Relaxed structures: Pnma Ir3Si4(100) on Fm-3m Cu(100)

3 cells of Ir3Si4(100) on 10 of Cu(100), with [001] along [01-3]; the film is strained by +1.9% and −2.5% in the plane and +0.1% along its normal. The learned potential PET-MAD placed the film on the substrate, for up to three pairs of terminations. DFT then relaxed up to 6 Å on each side of the interface, with the rest of the substrate held and the rest of the film rigid, and the same atoms of each slab alone.

The interface (70 Cu, 36 Ir and 48 Si atoms), relaxed in r2SCAN+rVV10:
154
Lattice="2.5239 5.0479 0 -10.0957 5.0479 0 0 0 43.2" pbc="T T F"
Cu -2.524 2.523 6.693
Cu 0 2.523 6.693
Cu -7.572 5.047 6.693
Cu -5.048 5.047 6.693
Cu -2.524 5.047 6.693
Cu 0 5.047 6.693
Cu 2.524 5.047 6.693
Cu -7.572 7.571 6.693
Cu -5.048 7.571 6.693
Cu -2.524 7.571 6.693
Cu -1.263 1.261 8.411
Cu -6.311 3.784 8.411
Cu -3.787 3.784 8.411
Cu -1.263 3.784 8.411
Cu 1.261 3.785 8.411
Cu -8.834 6.308 8.411
Cu -6.31 6.308 8.411
Cu -3.787 6.308 8.411
Cu -1.263 6.308 8.411
Cu -6.31 8.832 8.411
Cu 0.001 0.001 10.188
Cu -5.047 2.525 10.188
Cu -2.523 2.525 10.188
Cu 0.001 2.525 10.188
Cu -7.571 5.049 10.188
Cu -5.047 5.049 10.188
Cu -2.523 5.049 10.188
Cu 0.001 5.049 10.188
Cu -7.571 7.573 10.188
Cu -5.047 7.573 10.188
Cu -1.262 1.262 11.942
Cu -6.31 3.786 11.942
Cu -3.786 3.786 11.942
Cu -1.262 3.786 11.942
Cu 1.262 3.786 11.942
Cu -8.834 6.31 11.942
Cu -6.31 6.31 11.942
Cu -3.786 6.31 11.942
Cu -1.262 6.31 11.942
Cu -6.31 8.834 11.942
Cu -5.035 2.546 13.725
Cu -2.505 2.572 13.702
Cu 0.011 2.58 13.722
Cu -7.58 5.013 13.705
Cu -5.028 5.049 13.712
Cu 2.488 5.012 13.679
Cu -7.597 7.542 13.733
Cu -5.051 7.56 13.715
Cu -2.493 5.072 13.755
Cu -0.013 5.061 13.754
Cu -1.233 1.36 15.401
Cu -8.939 6.179 15.415
Cu -6.334 3.797 15.516
Cu -3.742 3.811 15.474
Cu -6.327 6.233 15.461
Cu -3.751 6.387 15.491
Cu -1.19 6.404 15.523
Cu -6.342 8.778 15.469
Cu 1.251 3.822 15.577
Cu -1.217 3.835 15.697
Cu -7.814 7.234 17.073
Cu -4.865 5.057 17.152
Cu -2.362 5.306 17.299
Cu 0.458 5.465 17.348
Cu -5.314 7.569 17.278
Cu -0.249 2.27 17.52
Cu -5.288 2.705 17.457
Cu -2.846 2.772 17.501
Cu -9.737 4.9 17.457
Cu -7.205 4.836 17.696
Si -0.791 4.46 18.846
Si -4.053 6.341 18.883
Si -7.359 8.141 18.998
Ir -5.101 4.299 19.702
Ir -8.459 6.034 19.659
Ir -1.826 6.495 19.728
Ir -1.728 2.549 19.813
Ir 1.462 4.903 19.81
Ir -5.178 8.269 19.853
Si 0.493 2.846 20.301
Si -2.895 4.478 20.279
Si -6.244 6.203 20.261
Si -3.316 7.702 21.33
Si -6.734 9.479 21.315
Si -0.055 6.005 21.398
Si -1.387 3.275 22.127
Si -4.764 4.972 22.088
Si -8.111 6.674 22.093
Ir -2.385 5.506 22.444
Ir 0.985 3.837 22.469
Ir -5.755 7.175 22.459
Ir -5.606 3.263 23.633
Ir -8.966 4.96 23.626
Ir -2.251 1.576 23.664
Si 0.144 2.142 23.995
Si -3.229 3.824 23.991
Si -6.586 5.506 23.991
Si 1.282 4.438 24.762
Si -2.083 6.121 24.762
Si -5.448 7.803 24.762
Si -1.736 2.582 25.76
Si -5.101 4.264 25.76
Si -8.467 5.947 25.76
Ir 0.491 2.822 26.345
Ir -2.874 4.504 26.345
Ir -6.239 6.187 26.345
Ir -0.228 5.635 26.377
Ir -3.593 7.318 26.377
Ir -6.958 9.001 26.377
Si -0.528 0.819 27.37
Si -3.893 2.502 27.37
Si -7.259 4.184 27.37
Si -0.952 4.186 28.169
Si -4.317 5.869 28.169
Si -7.682 7.551 28.169
Ir 0.187 2.273 29.164
Ir -3.179 3.956 29.164
Ir -6.544 5.638 29.164
Ir 0.067 6.188 29.198
Ir -3.299 7.871 29.198
Ir -6.664 9.553 29.198
Si 1.206 4.265 29.781
Si -2.159 5.948 29.781
Si -5.524 7.631 29.781
Si -1.667 2.756 30.782
Si -5.032 4.438 30.782
Si -8.397 6.121 30.782
Si -0.289 5.51 31.552
Si -3.654 7.192 31.552
Si -7.019 8.875 31.552
Ir 0.688 3.261 31.891
Ir -2.678 4.944 31.891
Ir -6.043 6.626 31.891
Ir -1.985 2.124 33.08
Ir -5.35 3.807 33.08
Ir -8.716 5.49 33.08
Si 1.538 4.965 33.462
Si -1.827 6.648 33.462
Si -5.192 8.33 33.462
Si 0.379 2.653 34.163
Si -2.986 4.335 34.163
Si -6.351 6.018 34.163
Si 0.039 6.191 35.319
Si -3.326 7.873 35.319
Si -6.692 9.556 35.319
Ir -1.445 3.214 35.68
Ir -4.811 4.896 35.68
Ir -8.176 6.579 35.68
Ir 1.186 4.279 35.764
Ir -2.179 5.962 35.764
Ir -5.545 7.645 35.764
Si -0.272 1.353 36.589
Si -3.637 3.036 36.589
Si -7.002 4.718 36.589

The strained slab of Pnma Ir3Si4(100) alone (36 Ir and 48 Si atoms), relaxed in r2SCAN+rVV10:
84
Lattice="2.5239 5.0479 0 -10.0957 5.0479 0 0 0 30.72" pbc="T T F"
Si -0.644 4.784 6.501
Si -4.009 6.466 6.501
Si -7.375 8.149 6.501
Ir -1.704 2.664 7.386
Ir -5.07 4.347 7.386
Ir -8.435 6.03 7.386
Ir 1.549 4.963 7.453
Ir -1.816 6.646 7.453
Ir -5.182 8.328 7.453
Si 0.518 2.903 7.779
Si -2.847 4.585 7.779
Si -6.212 6.268 7.779
Si -0.001 6.07 8.956
Si -3.366 7.752 8.956
Si -6.731 9.435 8.956
Si -1.361 3.348 9.677
Si -4.726 5.031 9.677
Si -8.091 6.713 9.677
Ir 1.002 3.867 10.044
Ir -2.364 5.549 10.044
Ir -5.729 7.232 10.044
Ir -2.216 1.635 11.223
Ir -5.581 3.318 11.223
Ir -8.947 5 11.223
Si 0.166 2.188 11.572
Si -3.2 3.87 11.572
Si -6.565 5.553 11.572
Si 1.309 4.487 12.347
Si -2.056 6.169 12.347
Si -5.421 7.852 12.347
Si -1.709 2.63 13.345
Si -5.074 4.313 13.345
Si -8.44 5.995 13.345
Ir 0.518 2.87 13.93
Ir -2.847 4.553 13.93
Ir -6.212 6.235 13.93
Ir -0.201 5.684 13.962
Ir -3.566 7.366 13.962
Ir -6.932 9.049 13.962
Si -0.501 0.868 14.955
Si -3.866 2.55 14.955
Si -7.232 4.233 14.955
Si -0.925 4.234 15.754
Si -4.29 5.917 15.754
Si -7.655 7.6 15.754
Ir 0.213 2.321 16.749
Ir -3.152 4.004 16.749
Ir -6.517 5.687 16.749
Ir 0.094 6.237 16.783
Ir -3.272 7.919 16.783
Ir -6.637 9.602 16.783
Si 1.233 4.314 17.366
Si -2.132 5.997 17.366
Si -5.498 7.679 17.366
Si -1.64 2.804 18.367
Si -5.005 4.487 18.367
Si -8.37 6.169 18.367
Si -0.262 5.558 19.136
Si -3.627 7.241 19.136
Si -6.992 8.924 19.136
Ir 0.715 3.309 19.476
Ir -2.651 4.992 19.476
Ir -6.016 6.675 19.476
Ir -1.958 2.173 20.665
Ir -5.323 3.856 20.665
Ir -8.689 5.538 20.665
Si 1.565 5.014 21.047
Si -1.8 6.696 21.047
Si -5.165 8.379 21.047
Si 0.406 2.701 21.748
Si -2.959 4.384 21.748
Si -6.324 6.067 21.748
Si 0.066 6.239 22.904
Si -3.3 7.922 22.904
Si -6.665 9.605 22.904
Ir -1.419 3.262 23.265
Ir 1.213 4.328 23.348
Ir -4.784 4.945 23.265
Ir -2.153 6.011 23.348
Ir -8.149 6.627 23.265
Ir -5.518 7.693 23.348
Si -0.245 1.402 24.174
Si -3.61 3.084 24.174
Si -6.975 4.767 24.174

The interface (70 Cu, 36 Ir and 48 Si atoms), relaxed in r2SCAN+rVV10:
154
Lattice="2.5239 5.0479 0 -10.0957 5.0479 0 0 0 43.2" pbc="T T F"
Cu -2.524 2.523 6.728
Cu 0 2.523 6.728
Cu -7.572 5.047 6.728
Cu -5.048 5.047 6.728
Cu -2.524 5.047 6.728
Cu 0 5.047 6.728
Cu 2.524 5.047 6.728
Cu -7.572 7.571 6.728
Cu -5.048 7.571 6.728
Cu -2.524 7.571 6.728
Cu -1.263 1.261 8.446
Cu -6.311 3.784 8.446
Cu -3.787 3.784 8.446
Cu -1.263 3.784 8.446
Cu 1.261 3.785 8.446
Cu -8.834 6.308 8.446
Cu -6.31 6.308 8.446
Cu -3.787 6.308 8.446
Cu -1.263 6.308 8.446
Cu -6.31 8.832 8.446
Cu 0.001 0.001 10.223
Cu -5.047 2.525 10.223
Cu -2.523 2.525 10.223
Cu 0.001 2.525 10.223
Cu -7.571 5.049 10.223
Cu -5.047 5.049 10.223
Cu -2.523 5.049 10.223
Cu 0.001 5.049 10.223
Cu -7.571 7.573 10.223
Cu -5.047 7.573 10.223
Cu -1.262 1.262 11.977
Cu -6.31 3.786 11.977
Cu -3.786 3.786 11.977
Cu -1.262 3.786 11.977
Cu 1.262 3.786 11.977
Cu -8.834 6.31 11.977
Cu -6.31 6.31 11.977
Cu -3.786 6.31 11.977
Cu -1.262 6.31 11.977
Cu -6.31 8.834 11.977
Cu -2.558 2.542 13.702
Cu 0.008 2.534 13.692
Cu -7.499 5.068 13.68
Cu -0.041 5.061 13.709
Cu -2.572 7.582 13.683
Cu -10.021 5.046 13.768
Cu -5.01 5.014 13.831
Cu -2.604 5.032 13.765
Cu -5.05 7.515 13.925
Cu -7.497 7.553 13.892
Cu -1.427 6.363 15.322
Cu -1.288 1.314 15.405
Cu 1.209 3.875 15.388
Cu -1.322 3.706 15.468
Cu -6.087 3.494 15.643
Cu -9.018 6.483 15.632
Cu -3.705 3.714 15.698
Cu -8.391 4.237 15.652
Cu -6.298 5.894 15.699
Cu -3.858 6.177 16.073
Cu -7.25 7.785 16.598
Cu -0.18 5.163 16.812
Cu 2.211 5.039 17.483
Cu -1.873 7.093 17.554
Cu -4.927 8.229 17.646
Cu -1.811 2.236 17.68
Cu 0.567 2.805 17.736
Cu -5.166 4.551 17.653
Cu -2.5 4.577 17.725
Cu -7.918 5.721 17.755
Si -3.892 6.379 18.592
Si -7.05 8.05 18.783
Si -0.266 4.879 18.925
Si 0.041 1.2 19.498
Si -3.395 2.953 19.478
Si -6.734 4.588 19.503
Ir -1.153 3.109 20.231
Ir -1.931 5.984 20.177
Ir 1.557 4.235 20.259
Ir -4.529 4.84 20.291
Ir -7.87 6.485 20.337
Ir -5.197 7.626 20.295
Si -2.186 1.14 21.205
Si -5.521 2.87 21.21
Si -8.841 4.498 21.245
Si 0.769 2.782 22.03
Si -2.592 4.485 21.988
Si -5.955 6.144 22.057
Ir -1.457 2.561 23.022
Ir -1.583 6.472 23.047
Ir -4.801 4.227 23.065
Ir 1.766 4.795 23.076
Ir -8.185 5.918 23.085
Ir -4.957 8.157 23.093
Si -0.452 4.555 23.638
Si -3.801 6.24 23.643
Si -7.18 7.93 23.65
Si 0.059 1.359 24.657
Si -3.306 3.042 24.657
Si -6.671 4.724 24.657
Si 1.435 4.114 25.427
Si -1.93 5.797 25.427
Si -5.295 7.479 25.427
Ir -0.95 3.549 25.769
Ir -4.315 5.231 25.769
Ir -7.681 6.914 25.769
Ir -0.238 0.76 26.964
Ir -3.603 2.443 26.964
Ir -6.968 4.125 26.964
Si -0.101 5.24 27.308
Si -3.466 6.922 27.308
Si -6.831 8.605 27.308
Si -1.242 2.944 28.077
Si -4.608 4.626 28.077
Si -7.973 6.309 28.077
Si 1.795 4.793 29.078
Si -1.57 6.476 29.078
Si -4.936 8.158 29.078
Ir 0.258 1.754 29.692
Ir -3.107 3.437 29.692
Ir -0.426 4.551 29.658
Ir -6.472 5.119 29.692
Ir -3.792 6.233 29.658
Ir -7.157 7.916 29.658
Si -1.958 1.518 30.689
Si -5.323 3.2 30.689
Si -8.688 4.883 30.689
Si 0.982 3.201 31.485
Si -2.383 4.884 31.485
Si -5.748 6.567 31.485
Ir -0.032 1.175 32.499
Ir -3.398 2.858 32.499
Ir -6.763 4.541 32.499
Ir -0.159 5.128 32.467
Ir -3.524 6.811 32.467
Ir -6.889 8.493 32.467
Si -1.169 3.109 33.088
Si -4.534 4.792 33.088
Si -7.899 6.474 33.088
Si 1.667 4.574 34.081
Si -1.698 6.257 34.081
Si -5.063 7.939 34.081
Si 0.321 1.881 34.861
Si -3.044 3.564 34.861
Si -6.409 5.247 34.861
Ir -0.711 4.022 35.194
Ir -4.076 5.704 35.194
Ir -7.441 7.387 35.194
Ir 2.011 5.256 36.255
Ir -1.354 6.939 36.255
Ir -4.72 8.621 36.255
Si -1.594 2.256 36.568
Si -4.959 3.939 36.568
Si -8.324 5.621 36.568

The strained slab of Pnma Ir3Si4(100) alone (36 Ir and 48 Si atoms), relaxed in r2SCAN+rVV10:
84
Lattice="2.5239 5.0479 0 -10.0957 5.0479 0 0 0 32" pbc="T T F"
Si -0.312 4.796 7.106
Si -3.677 6.479 7.106
Si -7.043 8.162 7.106
Si 0.035 1.281 7.963
Si -3.33 2.964 7.963
Si -6.695 4.646 7.963
Ir -1.119 3.18 8.645
Ir 1.542 4.299 8.557
Ir -4.484 4.862 8.645
Ir -1.823 5.981 8.557
Ir -7.849 6.545 8.645
Ir -5.188 7.664 8.557
Si -2.123 1.173 9.536
Si -5.488 2.856 9.536
Si -8.854 4.539 9.536
Si 0.794 2.801 10.351
Si -2.571 4.484 10.351
Si -5.937 6.166 10.351
Ir -1.441 2.539 11.408
Ir -4.806 4.222 11.408
Ir 1.784 4.785 11.419
Ir -8.171 5.905 11.408
Ir -1.581 6.467 11.419
Ir -4.946 8.15 11.419
Si -0.436 4.551 11.98
Si -3.801 6.233 11.98
Si -7.167 7.916 11.98
Si 0.073 1.36 12.999
Si -3.292 3.042 12.999
Si -6.658 4.725 12.999
Si 1.449 4.115 13.768
Si -1.916 5.798 13.768
Si -5.281 7.48 13.768
Ir -0.936 3.549 14.111
Ir -4.301 5.232 14.111
Ir -7.667 6.915 14.111
Ir -0.224 0.761 15.306
Ir -3.589 2.443 15.306
Ir -6.954 4.126 15.306
Si -0.087 5.24 15.65
Si -3.452 6.923 15.65
Si -6.817 8.606 15.65
Si -1.229 2.944 16.419
Si -4.594 4.627 16.419
Si -7.959 6.31 16.419
Si 1.809 4.794 17.42
Si -1.557 6.476 17.42
Si -4.922 8.159 17.42
Ir 0.272 1.755 18.034
Ir -3.093 3.438 18.034
Ir -0.413 4.551 18
Ir -6.458 5.12 18.034
Ir -3.778 6.234 18
Ir -7.143 7.917 18
Si -1.944 1.519 19.031
Si -5.309 3.201 19.031
Si -8.674 4.884 19.031
Si 0.996 3.202 19.828
Si -2.369 4.885 19.828
Si -5.735 6.567 19.828
Ir -0.019 1.176 20.841
Ir -3.384 2.859 20.841
Ir -6.749 4.541 20.841
Ir -0.145 5.129 20.809
Ir -3.51 6.811 20.809
Ir -6.875 8.494 20.809
Si -1.155 3.11 21.43
Si -4.521 4.792 21.43
Si -7.886 6.475 21.43
Si 1.681 4.575 22.422
Si -1.684 6.257 22.422
Si -5.05 7.94 22.422
Si 0.335 1.882 23.203
Si -3.03 3.565 23.203
Si -6.395 5.247 23.203
Ir -0.697 4.022 23.535
Ir -4.062 5.705 23.535
Ir -7.428 7.388 23.535
Ir 2.025 5.257 24.597
Ir -1.341 6.94 24.597
Ir -4.706 8.622 24.597
Si -1.58 2.257 24.91
Si -4.945 3.94 24.91
Si -8.31 5.622 24.91

The interface (70 Cu, 36 Ir and 48 Si atoms), relaxed in r2SCAN+rVV10:
154
Lattice="2.5239 5.0479 0 -10.0957 5.0479 0 0 0 43.2" pbc="T T F"
Cu -2.524 2.523 6.557
Cu 0 2.523 6.557
Cu -7.572 5.047 6.557
Cu -5.048 5.047 6.557
Cu -2.524 5.047 6.557
Cu 0 5.047 6.557
Cu 2.524 5.047 6.557
Cu -7.572 7.571 6.557
Cu -5.048 7.571 6.557
Cu -2.524 7.571 6.557
Cu -1.263 1.261 8.275
Cu -6.311 3.784 8.275
Cu -3.787 3.784 8.275
Cu -1.263 3.784 8.275
Cu 1.261 3.785 8.275
Cu -8.834 6.308 8.275
Cu -6.31 6.308 8.275
Cu -3.787 6.308 8.275
Cu -1.263 6.308 8.275
Cu -6.31 8.832 8.275
Cu 0.001 0.001 10.053
Cu -5.047 2.525 10.053
Cu -2.523 2.525 10.053
Cu 0.001 2.525 10.053
Cu -7.571 5.049 10.053
Cu -5.047 5.049 10.053
Cu -2.523 5.049 10.053
Cu 0.001 5.049 10.053
Cu -7.571 7.573 10.053
Cu -5.047 7.573 10.053
Cu -1.262 1.262 11.807
Cu -6.31 3.786 11.807
Cu -3.786 3.786 11.807
Cu -1.262 3.786 11.807
Cu 1.262 3.786 11.807
Cu -8.834 6.31 11.807
Cu -6.31 6.31 11.807
Cu -3.786 6.31 11.807
Cu -1.262 6.31 11.807
Cu -6.31 8.834 11.807
Cu -0.024 5.061 13.549
Cu -7.559 10.083 13.535
Cu -5.054 2.529 13.614
Cu -2.542 2.54 13.599
Cu -0.009 2.536 13.564
Cu -7.547 5.027 13.588
Cu -2.545 5.067 13.602
Cu -7.564 7.573 13.555
Cu -5.03 7.553 13.586
Cu -5.048 5.048 13.652
Cu -1.259 1.208 15.268
Cu -1.251 3.834 15.322
Cu 1.275 3.816 15.293
Cu -8.834 6.293 15.262
Cu -6.325 6.383 15.349
Cu -6.373 3.715 15.415
Cu -3.781 3.788 15.402
Cu -1.274 6.304 15.41
Cu -6.322 8.833 15.355
Cu -3.736 6.332 15.478
Cu 0.073 2.49 16.907
Cu -5.163 5.084 16.947
Cu -2.372 2.455 16.98
Cu -7.734 5.085 17.06
Cu -7.568 7.669 17.092
Cu -0.019 5.018 17.21
Cu 2.411 5.04 17.189
Cu -4.904 2.53 17.349
Cu -2.483 5.011 17.31
Cu -5.005 7.502 17.519
Si -6.396 4.191 18.767
Si 0.701 1.406 18.893
Si -2.965 3.089 19.037
Ir -0.638 3.433 19.146
Ir -7.021 6.444 19.21
Ir -4.223 5.035 19.263
Ir 2.131 4.625 20.07
Ir -1.242 6.227 20.192
Ir -4.717 7.716 20.329
Si -1.43 1.651 20.541
Si -8.161 4.889 20.616
Si -4.907 3.25 20.689
Si -0.313 3.881 21.39
Si -7.05 7.194 21.414
Si -3.704 5.533 21.465
Si -0.024 0.267 22.283
Si -3.362 1.951 22.35
Si -6.753 3.645 22.423
Ir -1.137 2.194 22.944
Ir 1.514 3.32 22.961
Ir -4.513 3.867 23.01
Ir -1.851 4.999 22.999
Ir -7.911 5.569 22.975
Ir -5.228 6.687 23.054
Si 0.389 5.259 23.975
Si -2.986 6.923 24.008
Si -6.377 8.633 23.995
Si 0.786 1.881 24.808
Si -2.579 3.564 24.808
Si -5.945 5.247 24.808
Ir -1.441 1.651 25.803
Ir -4.806 3.334 25.803
Ir 1.804 3.884 25.837
Ir -8.172 5.016 25.803
Ir -1.561 5.566 25.837
Ir -4.926 7.249 25.837
Si -0.422 3.643 26.419
Si -3.787 5.326 26.419
Si -7.152 7.009 26.419
Si 0.071 0.451 27.42
Si -3.294 2.134 27.42
Si -6.66 3.816 27.42
Si 1.449 3.205 28.19
Si -1.916 4.888 28.19
Si -5.281 6.57 28.19
Ir -0.938 2.64 28.532
Ir -4.303 4.323 28.532
Ir -7.668 6.005 28.532
Ir 2.294 4.902 29.728
Ir -1.072 6.585 29.728
Ir -4.437 8.267 29.728
Si -0.094 4.334 30.072
Si -3.459 6.017 30.072
Si -6.825 7.699 30.072
Si -1.246 2.043 30.841
Si -4.611 3.726 30.841
Si -7.976 5.408 30.841
Si 1.782 3.898 31.849
Si -1.583 5.58 31.849
Si -4.948 7.263 31.849
Ir 0.271 0.874 32.404
Ir -3.095 2.557 32.404
Ir -0.441 3.662 32.432
Ir -6.46 4.239 32.404
Ir -3.806 5.345 32.432
Ir -7.172 7.027 32.432
Si 0.566 5.666 33.454
Si -2.799 7.349 33.454
Si -6.164 9.031 33.454
Si 0.964 2.257 34.28
Si -2.401 3.94 34.28
Si -5.766 5.622 34.28
Ir -0.054 0.211 35.167
Ir -3.419 1.894 35.167
Ir -6.785 3.576 35.167
Ir -0.182 4.167 35.283
Ir -3.547 5.85 35.283
Ir -6.912 7.532 35.283
Si -1.202 2.124 35.816
Si -4.567 3.807 35.816
Si -7.932 5.49 35.816
Si 1.7 3.722 36.753
Si -1.665 5.405 36.753
Si -5.031 7.088 36.753

The strained slab of Pnma Ir3Si4(100) alone (36 Ir and 48 Si atoms), relaxed in r2SCAN+rVV10:
84
Lattice="2.5239 5.0479 0 -10.0957 5.0479 0 0 0 32" pbc="T T F"
Si 0.398 1.119 7.039
Si -2.967 2.803 7.04
Si -6.333 4.484 7.039
Ir -0.683 3.162 7.363
Ir -4.05 4.845 7.363
Ir -7.414 6.527 7.363
Ir 2.049 4.42 8.463
Ir -1.316 6.104 8.463
Ir -4.681 7.785 8.463
Si -1.51 1.508 8.774
Si -4.876 3.191 8.774
Si -8.241 4.873 8.774
Si -0.336 3.857 9.54
Si -3.701 5.54 9.54
Si -7.066 7.222 9.54
Si -0.021 0.28 10.549
Si -3.386 1.963 10.549
Si -6.751 3.646 10.549
Ir -1.163 2.202 11.129
Ir -4.529 3.885 11.129
Ir -7.894 5.567 11.129
Ir 1.498 3.32 11.177
Ir -1.867 5.003 11.177
Ir -5.232 6.686 11.177
Si 0.36 5.25 12.159
Si -3.005 6.932 12.159
Si -6.37 8.615 12.159
Si 0.779 1.878 12.969
Si -2.586 3.56 12.969
Si -5.951 5.243 12.969
Ir -1.448 1.647 13.964
Ir -4.813 3.33 13.964
Ir 1.797 3.88 13.998
Ir -8.178 5.013 13.964
Ir -1.568 5.563 13.998
Ir -4.933 7.245 13.998
Si -0.428 3.64 14.58
Si -3.794 5.322 14.58
Si -7.159 7.005 14.58
Si 0.064 0.447 15.582
Si -3.301 2.13 15.582
Si -6.666 3.813 15.582
Si 1.442 3.201 16.351
Si -1.923 4.884 16.351
Si -5.288 6.567 16.351
Ir -0.944 2.636 16.693
Ir -4.309 4.319 16.693
Ir -7.675 6.001 16.693
Ir 2.287 4.898 17.889
Ir -1.078 6.581 17.889
Ir -4.444 8.263 17.889
Si -0.101 4.33 18.233
Si -3.466 6.013 18.233
Si -6.831 7.696 18.233
Si -1.253 2.039 19.002
Si -4.618 3.722 19.002
Si -7.983 5.405 19.002
Si 1.776 3.894 20.01
Si -1.589 5.577 20.01
Si -4.955 7.259 20.01
Ir 0.264 0.87 20.565
Ir -3.101 2.553 20.565
Ir -0.448 3.659 20.593
Ir -6.467 4.235 20.565
Ir -3.813 5.341 20.593
Ir -7.178 7.024 20.593
Si 0.559 5.662 21.615
Si -2.806 7.345 21.615
Si -6.171 9.027 21.615
Si 0.957 2.253 22.441
Si -2.408 3.936 22.441
Si -5.773 5.619 22.441
Ir -0.061 0.207 23.328
Ir -3.426 1.89 23.328
Ir -6.791 3.573 23.328
Ir -0.188 4.163 23.445
Ir -3.554 5.846 23.445
Ir -6.919 7.529 23.445
Si -1.208 2.121 23.977
Si -4.574 3.803 23.977
Si -7.939 5.486 23.977
Si 1.693 3.719 24.914
Si -1.672 5.401 24.914
Si -5.037 7.084 24.914
